Relaxed crystal structures

Fe2CoPt5 (Pbam), relaxed in r2SCAN:
{"group": "Pbam", "cell": {"a": 5.431, "b": 10.882, "c": 3.839}, "sites": [["Fe", "4g", 0.2479, 0.1219, 0], ["Co", "2b", 0, 0, 0.5], ["Pt", "2d", 0, 0.5, 0.5], ["Pt", "4g", 0.2398, 0.8807, 0], ["Pt", "4h", 0.0094, 0.2451, 0.5]]}

Fe2CoPt5 (P4/mmm), relaxed in r2SCAN:
{"group": "P4/mmm", "cell": {"a": 3.839, "c": 7.689}, "sites": [["Fe", "1a", 0, 0, 0], ["Co", "1c", 0.5, 0.5, 0], ["Fe", "1b", 0, 0, 0.5], ["Pt", "1d", 0.5, 0.5, 0.5], ["Pt", "4i", 0, 0.5, 0.2397]]}

Fe5Pt6Ge (Immm), relaxed in r2SCAN:
{"group": "Immm", "cell": {"a": 3.889, "b": 7.432, "c": 11.701}, "sites": [["Fe", "2a", 0, 0, 0], ["Fe", "4i", 0, 0, 0.3164], ["Fe", "4j", 0.5, 0, 0.16], ["Pt", "4h", 0, 0.2408, 0.5], ["Pt", "8l", 0, 0.2565, 0.167], ["Ge", "2d", 0.5, 0, 0.5]]}
